Relaxed crystal structures

Cu2GaAlSe2S2 (C2), relaxed in HSE06:
{"group": "C2", "cell": {"a": 7.769, "b": 10.792, "c": 5.515, "beta": 135.2}, "sites": [["Cu", "2a", 0, 0, 0], ["Cu", "2b", 0, 0.2772, 0.5], ["Ga", "2a", 0, 0.5119, 0], ["Al", "2b", 0, 0.7697, 0.5], ["Se", "4c", 0.2485, 0.1404, 1.0013], ["S", "4c", 0.2489, 0.8884, 0.5126]]}

Ag2InAlSe2S2 (C2), relaxed in HSE06:
{"group": "C2", "cell": {"a": 8.407, "b": 11.137, "c": 6.025, "beta": 135.53}, "sites": [["Ag", "2a", 0, 0, 0], ["Ag", "2b", 0, 0.2781, 0.5], ["In", "2a", 0, 0.5164, 0], ["Al", "2b", 0, 0.7729, 0.5], ["Se", "4c", 0.2672, 0.1494, 1.0348], ["S", "4c", 0.2357, 0.8855, 0.5225]]}

Cu2GaAlTe2S2 (C2), relaxed in HSE06:
{"group": "C2", "cell": {"a": 8.099, "b": 11.221, "c": 5.767, "beta": 135.39}, "sites": [["Cu", "2a", 0, 0, 0], ["Cu", "2b", 0, 0.298, 0.5], ["Ga", "2a", 0, 0.5168, 0], ["Al", "2b", 0, 0.7913, 0.5], ["Te", "4c", 0.2372, 0.1515, 0.9911], ["S", "4c", 0.2496, 0.8999, 0.5172]]}

Cu2InAlSe2S2 (C2), relaxed in HSE06:
{"group": "C2", "cell": {"a": 7.881, "b": 11.108, "c": 5.592, "beta": 134.93}, "sites": [["Cu", "2a", 0, 0, 0], ["Cu", "2b", 0, 0.2769, 0.5], ["In", "2a", 0, 0.5134, 0], ["Al", "2b", 0, 0.7703, 0.5], ["Se", "4c", 0.2362, 0.1474, 1.0041], ["S", "4c", 0.2341, 0.8836, 0.4854]]}

Ag2GaAlSe2S2 (C2), relaxed in HSE06:
{"group": "C2", "cell": {"a": 8.327, "b": 10.698, "c": 5.973, "beta": 135.79}, "sites": [["Ag", "2a", 0, 0, 0], ["Ag", "2b", 0, 0.2792, 0.5], ["Ga", "2a", 0, 0.513, 0], ["Al", "2b", 0, 0.7711, 0.5], ["Se", "4c", 0.2802, 0.1417, 1.0325], ["S", "4c", 0.2493, 0.8895, 0.5482]]}

AgGaSeS (I212121), relaxed in HSE06:
{"group": "I2_12_12_1", "cell": {"a": 5.812, "b": 5.983, "c": 10.753}, "sites": [["Ag", "4c", 0, 0.25, 0.3901], ["Ga", "4c", 0, 0.25, 0.8783], ["Se", "4a", 0.2771, 0, 0.25], ["S", "4b", 0.25, 0.4535, 0]]}
